Relaxed point defects in KScSe2 (R-3m)

Each is one defect in a periodic cell, named by the atoms that it adds and removes. Nearby atoms may have rearranged, and its site needn't be the most stable one. Unless it was free, the lattice is the bulk crystal's, which may come from another functional.

As in place of one Se atom (AsK12Sc12Se23, charge +3), loosely relaxed in r2SCAN:
48
Lattice="-7.9908 2.3067 -7.5553 -1.9977 -8.0736 -7.5553 -9.9885 1.1534 7.5553" pbc="T T T"
Sc -10.174 -3.204 -11.441
As -9.576 -5.985 -10.89
Se -5.849 -5.79 -9.773
Se -8.102 -2.391 -9.833
Se -12.022 -2.327 -9.839
K -10.012 -1.104 -7.553
K -6.032 -1.119 -7.551
K -16.034 -4.626 -7.533
K -12.021 -4.598 -7.503
K -7.959 -4.642 -7.521
K -14.044 -1.23 -7.532
Se -8.032 -6.923 -5.263
Se -4.106 -6.839 -5.296
Se -9.97 -3.386 -5.257
Se -12.12 -0.023 -5.314
Se -14.037 -3.461 -5.222
Se -6.044 -3.389 -5.241
Se -18.137 -3.632 -4.976
Se -7.957 0.283 -4.995
Sc -10.368 1.193 -3.92
Sc -13.821 -5.782 -3.78
Sc -9.985 -5.751 -3.79
Sc -6.082 -5.726 -3.809
Sc -3.961 -2.364 -3.773
Sc -12.006 -2.313 -3.77
Sc -14.1 1.172 -3.76
Sc -8.011 -2.35 -3.69
Sc -5.378 0.826 -3.688
Sc -15.93 -2.285 -3.645
Se -11.951 -4.574 -2.294
Se -8.029 -4.602 -2.266
Se -1.982 -1.164 -2.302
Se -13.992 -1.116 -2.264
Se -9.982 -1.016 -2.341
Se -16.02 2.323 -2.273
Se -12.038 2.356 -2.295
Se -5.924 -1.252 -2.236
K -11.904 0.013 -0.085
K -12.045 -6.849 -0.029
K -13.982 -3.375 0.013
K -10.009 -3.422 -0.029
K -7.953 -0.087 0.039
K -3.992 -0.016 0.016
Se -11.971 -2.253 2.234
Se -13.768 1.034 2.182
Se -8.048 -2.388 2.339
Se -9.929 1.135 2.28
Sc -9.984 -1.15 3.819

As in place of one Se atom (AsK23Sc23Se45, charge -1), relaxed in r2SCAN:
92
Lattice="-11.9862 2.3067 -7.5553 -9.9885 -10.3803 0 -11.9862 4.6135 7.5553" pbc="T T T"
K -11.988 2.307 -7.536
Se -23.986 -6.91 -5.273
Se -19.963 -6.913 -5.272
Se -21.975 -3.456 -5.258
Se -17.979 -3.458 -5.266
Se -13.982 -3.468 -5.266
Se -15.98 0.002 -5.26
Se -11.984 -0.017 -5.273
Sc -25.962 -5.77 -3.782
Sc -17.984 -5.765 -3.781
Sc -13.983 -5.766 -3.779
Sc -23.955 -2.32 -3.788
Sc -19.985 -2.321 -3.789
Sc -15.975 -2.288 -3.791
Sc -11.983 -2.299 -3.784
Sc -17.959 1.149 -3.791
Sc -21.971 -5.852 -3.73
Sc -13.908 1.201 -3.729
Sc -10.061 1.197 -3.728
Se -17.954 -8.065 -2.299
Se -13.974 -8.076 -2.299
Se -27.975 -4.607 -2.302
Se -23.992 -4.597 -2.3
Se -19.954 -4.598 -2.297
Se -15.973 -4.61 -2.305
Se -11.979 -4.621 -2.302
Se -13.981 -1.175 -2.303
Se -9.984 -1.179 -2.299
Se -5.99 -1.155 -2.3
Se -25.97 -1.146 -2.3
Se -21.972 -1.149 -2.295
Se -17.977 -1.149 -2.304
Se -19.976 2.306 -2.297
Se -16.003 2.322 -2.3
As -11.983 2.309 -2.284
K -19.971 -6.922 -0.015
K -15.971 -6.917 -0.005
K -11.979 -6.915 0.011
K -7.995 -6.917 0.004
K -29.965 -3.463 0.007
K -25.971 -3.457 -0.006
K -21.971 -3.482 -0.011
K -17.964 -3.453 -0.008
K -13.978 -3.458 -0.004
K -9.987 -3.465 0.001
K -5.995 -3.451 0.007
K -27.973 -0.001 -0.002
K -23.971 -0.003 0
K -19.966 -0.005 -0.007
K -15.961 0.016 -0.018
K -11.983 0.002 -0.018
K -8.006 0.005 -0.008
K -4 -0.006 0.006
K -25.976 3.46 0.009
K -21.963 3.461 0.007
K -17.985 3.468 0.002
K -13.98 3.459 -0.018
Se -21.971 -5.771 2.301
Se -17.979 -5.765 2.296
Se -13.988 -5.758 2.293
Se -27.959 -2.306 2.29
Se -23.963 -2.311 2.293
Se -19.973 -2.311 2.29
Se -15.977 -2.3 2.291
Se -11.987 -2.296 2.298
Se -7.999 -2.298 2.296
Se -21.967 1.144 2.286
Se -17.969 1.151 2.291
Se -13.978 1.156 2.3
Se -9.993 1.158 2.299
Se -6.004 1.16 2.289
Se -19.971 4.613 2.297
Se -15.971 4.61 2.296
Sc -23.972 -4.615 3.78
Sc -19.978 -4.615 3.777
Sc -15.979 -4.61 3.777
Sc -13.979 -1.151 3.776
Sc -21.968 -1.149 3.775
Sc -17.978 -1.146 3.774
Sc -9.984 -1.149 3.779
Sc -19.984 2.327 3.765
Sc -15.978 2.307 3.775
Sc -11.985 2.306 3.784
Sc -7.992 2.301 3.777
Sc -17.994 5.766 3.768
Se -21.971 -3.46 5.261
Se -17.981 -3.457 5.257
Se -19.969 0.001 5.253
Se -15.984 0.001 5.261
Se -11.987 0.001 5.267
Se -13.983 3.46 5.265
Se -9.989 3.463 5.265

As in place of one Se atom (AsK23Sc23Se45, charge +1), relaxed in r2SCAN:
92
Lattice="-11.9862 2.3067 -7.5553 -9.9885 -10.3803 0 -11.9862 4.6135 7.5553" pbc="T T T"
K -12.032 2.285 -7.529
Se -24.04 -6.819 -5.298
Se -14.014 -3.489 -5.258
Se -22.002 -3.357 -5.285
Se -11.929 -0.105 -5.318
Se -15.981 -0.015 -5.31
Se -18.016 -3.524 -5.222
Se -20.313 -7.108 -4.733
Sc -13.945 1.17 -3.931
Sc -13.99 -5.787 -3.772
Sc -26.027 -5.742 -3.784
Sc -12.004 -2.363 -3.81
Sc -19.971 -2.263 -3.756
Sc -15.976 -2.293 -3.786
Sc -24.035 -2.195 -3.776
Sc -9.807 0.787 -3.751
Sc -17.956 1.164 -3.79
Sc -22.215 -5.434 -3.725
Sc -17.967 -5.754 -3.617
As -11.693 2.469 -2.764
Se -17.911 -8.155 -2.268
Se -13.976 -8.082 -2.305
Se -27.991 -4.596 -2.275
Se -15.974 -4.592 -2.255
Se -12.005 -4.629 -2.301
Se -20.015 -4.517 -2.251
Se -5.977 -1.187 -2.31
Se -25.992 -1.111 -2.284
Se -21.991 -1.116 -2.302
Se -17.948 -1.133 -2.308
Se -13.94 -1.088 -2.341
Se -19.946 2.308 -2.308
Se -15.878 2.304 -2.335
Se -24.096 -4.504 -2.215
Se -9.963 -1.3 -2.248
K -8.032 -6.96 0.03
K -19.925 -6.893 -0.019
K -15.96 -6.923 0.018
K -12.016 -6.881 -0.017
K -30.01 -3.495 0.02
K -9.988 -3.477 0.009
K -6.002 -3.5 -0.002
K -21.998 -3.414 0.035
K -17.981 -3.431 0.03
K -13.976 -3.411 -0.004
K -27.996 0.01 0.011
K -23.976 0.009 0.003
K -19.964 -0.014 -0.007
K -15.951 -0.003 -0.019
K -11.939 0.043 -0.038
K -7.966 -0.031 0.022
K -4.015 0.002 -0.02
K -25.964 3.434 -0.023
K -21.937 3.404 -0.034
K -17.9 3.424 -0.048
K -13.929 3.499 -0.024
K -26.056 -3.405 0.058
Se -19.885 4.527 2.24
Se -21.962 -5.761 2.287
Se -17.98 -5.755 2.307
Se -14 -5.727 2.306
Se -28.068 -2.296 2.33
Se -23.996 -2.308 2.303
Se -19.976 -2.322 2.317
Se -15.988 -2.299 2.307
Se -11.981 -2.263 2.276
Se -7.973 -2.294 2.3
Se -21.955 1.109 2.301
Se -17.951 1.115 2.284
Se -13.966 1.17 2.266
Se -9.977 1.173 2.289
Se -6.003 1.165 2.303
Se -15.955 4.604 2.278
Sc -23.966 -4.627 3.771
Sc -19.981 -4.625 3.79
Sc -15.995 -4.604 3.786
Sc -21.982 -1.183 3.782
Sc -17.97 -1.178 3.794
Sc -13.987 -1.125 3.765
Sc -9.976 -1.125 3.778
Sc -19.91 2.199 3.769
Sc -15.96 2.302 3.766
Sc -11.979 2.319 3.773
Sc -7.997 2.325 3.789
Sc -17.937 5.745 3.781
Se -15.971 0 5.247
Se -11.983 0.014 5.241
Se -21.984 -3.478 5.276
Se -17.989 -3.474 5.29
Se -19.978 -0.041 5.276
Se -13.98 3.454 5.253
Se -9.999 3.455 5.28

As in place of one Se atom (AsK23Sc23Se45, atomic moments summing to 0.6 μB), relaxed in r2SCAN:
92
Lattice="-11.9862 2.3067 -7.5553 -9.9885 -10.3803 0 -11.9862 4.6135 7.5553" pbc="T T T"
K -12.008 2.296 -7.538
Se -23.985 -6.886 -5.265
Se -17.991 -3.479 -5.251
Se -13.993 -3.472 -5.253
Se -21.986 -3.424 -5.255
Se -16.009 -0.018 -5.285
Se -11.958 -0.026 -5.271
Se -20.044 -6.955 -5.148
Sc -25.985 -5.758 -3.778
Sc -13.988 -5.776 -3.774
Sc -23.989 -2.281 -3.776
Sc -19.975 -2.296 -3.761
Sc -15.982 -2.303 -3.779
Sc -11.989 -2.32 -3.785
Sc -5.989 1.148 -3.77
Sc -17.967 1.162 -3.782
Sc -13.984 1.151 -3.83
Sc -17.992 -5.768 -3.726
Sc -22.044 -5.683 -3.74
Sc -9.945 1.056 -3.744
As -11.958 2.319 -2.394
Se -17.952 -8.093 -2.282
Se -13.978 -8.079 -2.295
Se -27.978 -4.611 -2.289
Se -24.022 -4.568 -2.272
Se -19.985 -4.579 -2.278
Se -15.972 -4.606 -2.286
Se -11.995 -4.616 -2.295
Se -9.976 -1.213 -2.28
Se -5.986 -1.163 -2.293
Se -25.977 -1.141 -2.289
Se -21.982 -1.142 -2.293
Se -17.968 -1.139 -2.297
Se -13.972 -1.144 -2.298
Se -19.971 2.306 -2.3
Se -15.962 2.315 -2.3
K -19.948 -6.904 -0.005
K -15.976 -6.922 0.004
K -12.001 -6.907 0.002
K -8.005 -6.942 0.026
K -29.992 -3.47 0.028
K -21.979 -3.453 0.012
K -17.976 -3.454 0.004
K -9.986 -3.471 0.006
K -6.003 -3.471 -0.002
K -25.999 -3.44 0.021
K -13.987 -3.446 0.007
K -27.977 0.003 0.003
K -23.976 0.003 0.007
K -19.971 -0.008 0.001
K -15.976 0.005 0.002
K -11.964 -0.001 -0.008
K -7.991 -0.004 0.007
K -3.996 0 0.002
K -21.959 3.443 -0.005
K -25.969 3.458 0.005
K -17.969 3.453 -0.004
K -13.979 3.479 -0.005
Se -21.972 -5.767 2.303
Se -17.975 -5.761 2.307
Se -13.997 -5.755 2.304
Se -27.999 -2.301 2.306
Se -23.973 -2.31 2.304
Se -19.976 -2.309 2.309
Se -15.988 -2.308 2.306
Se -11.988 -2.292 2.295
Se -7.99 -2.305 2.304
Se -21.966 1.138 2.304
Se -17.975 1.139 2.299
Se -13.978 1.157 2.293
Se -9.991 1.161 2.302
Se -6 1.164 2.301
Se -19.95 4.583 2.293
Se -15.979 4.612 2.3
Sc -23.971 -4.618 3.784
Sc -19.977 -4.617 3.783
Sc -15.987 -4.61 3.79
Sc -21.977 -1.161 3.788
Sc -17.977 -1.157 3.789
Sc -13.986 -1.15 3.776
Sc -9.99 -1.144 3.781
Sc -19.961 2.284 3.78
Sc -15.98 2.301 3.776
Sc -11.987 2.309 3.783
Sc -7.995 2.311 3.782
Se -21.976 -3.469 5.267
Se -17.986 -3.464 5.271
Se -19.977 -0.013 5.266
Se -15.976 0.001 5.26
Se -11.99 0.003 5.258
Se -13.987 3.455 5.258
Se -9.994 3.459 5.266

As in place of one Se atom (AsK23Sc23Se45, charge +2, atomic moments summing to 0.5 μB), relaxed in r2SCAN:
92
Lattice="-11.9862 2.3067 -7.5553 -9.9885 -10.3803 0 -11.9862 4.6135 7.5553" pbc="T T T"
Se -14.007 -3.472 -5.25
Se -21.994 -3.313 -5.324
Se -16.032 -0.043 -5.324
Se -23.981 -6.877 -5.231
Se -18.019 -3.52 -5.22
Se -11.951 -0.034 -5.247
Se -20.227 -7.055 -4.877
Sc -14.117 1.067 -3.96
Sc -13.979 -5.785 -3.776
Sc -26.023 -5.737 -3.777
Sc -22.181 -5.352 -3.78
Sc -11.993 -2.37 -3.797
Sc -15.997 -2.336 -3.773
Sc -24.039 -2.177 -3.778
Sc -19.972 -2.241 -3.756
Sc -9.718 0.783 -3.816
Sc -18.008 1.172 -3.773
Sc -17.94 -5.742 -3.643
As -11.55 2.553 -2.949
Se -17.958 -8.142 -2.282
Se -13.985 -8.079 -2.306
Se -27.979 -4.611 -2.278
Se -20.03 -4.556 -2.267
Se -12.006 -4.625 -2.296
Se -9.954 -1.259 -2.273
Se -5.977 -1.187 -2.319
Se -25.989 -1.116 -2.288
Se -21.986 -1.116 -2.305
Se -17.961 -1.142 -2.303
Se -13.959 -1.095 -2.34
Se -19.958 2.311 -2.298
Se -15.885 2.284 -2.336
Se -15.979 -4.603 -2.249
Se -24.067 -4.513 -2.235
K -17.886 3.401 -0.059
K -19.913 -6.875 0.03
K -15.97 -6.93 0.022
K -12.019 -6.906 -0.013
K -8.029 -6.944 0.01
K -29.992 -3.494 0
K -6.021 -3.514 -0.023
K -26.046 -3.405 0.044
K -21.995 -3.405 0.035
K -17.993 -3.431 0.035
K -13.978 -3.427 0.004
K -9.989 -3.442 -0.018
K -27.986 0.008 0.011
K -23.978 0.009 0
K -19.973 -0.012 0
K -15.964 -0.02 -0.006
K -11.947 0.018 -0.024
K -7.95 -0.029 0.018
K -4.007 0.007 -0.028
K -25.957 3.432 -0.035
K -21.964 3.421 -0.03
K -13.961 3.507 -0.006
Se -19.845 4.507 2.201
Se -21.965 -5.764 2.282
Se -17.972 -5.762 2.311
Se -13.99 -5.742 2.311
Se -28.056 -2.297 2.335
Se -24 -2.306 2.3
Se -19.984 -2.315 2.314
Se -15.981 -2.313 2.303
Se -11.986 -2.258 2.273
Se -7.974 -2.296 2.296
Se -21.97 1.125 2.297
Se -17.951 1.11 2.279
Se -13.966 1.165 2.255
Se -9.974 1.169 2.275
Se -5.986 1.155 2.309
Se -15.96 4.609 2.276
Sc -23.962 -4.625 3.767
Sc -19.979 -4.616 3.783
Sc -15.995 -4.605 3.791
Sc -21.986 -1.184 3.774
Sc -17.966 -1.188 3.782
Sc -13.995 -1.122 3.765
Sc -9.986 -1.123 3.774
Sc -19.902 2.18 3.761
Sc -15.958 2.293 3.758
Sc -11.978 2.312 3.766
Sc -7.998 2.322 3.787
Sc -17.915 5.737 3.775
Se -15.977 0 5.248
Se -11.981 0.009 5.237
Se -13.982 3.453 5.243
Se -21.986 -3.475 5.27
Se -17.989 -3.472 5.29
Se -19.98 -0.047 5.265
Se -9.995 3.459 5.266
K -12.028 4.586 7.544
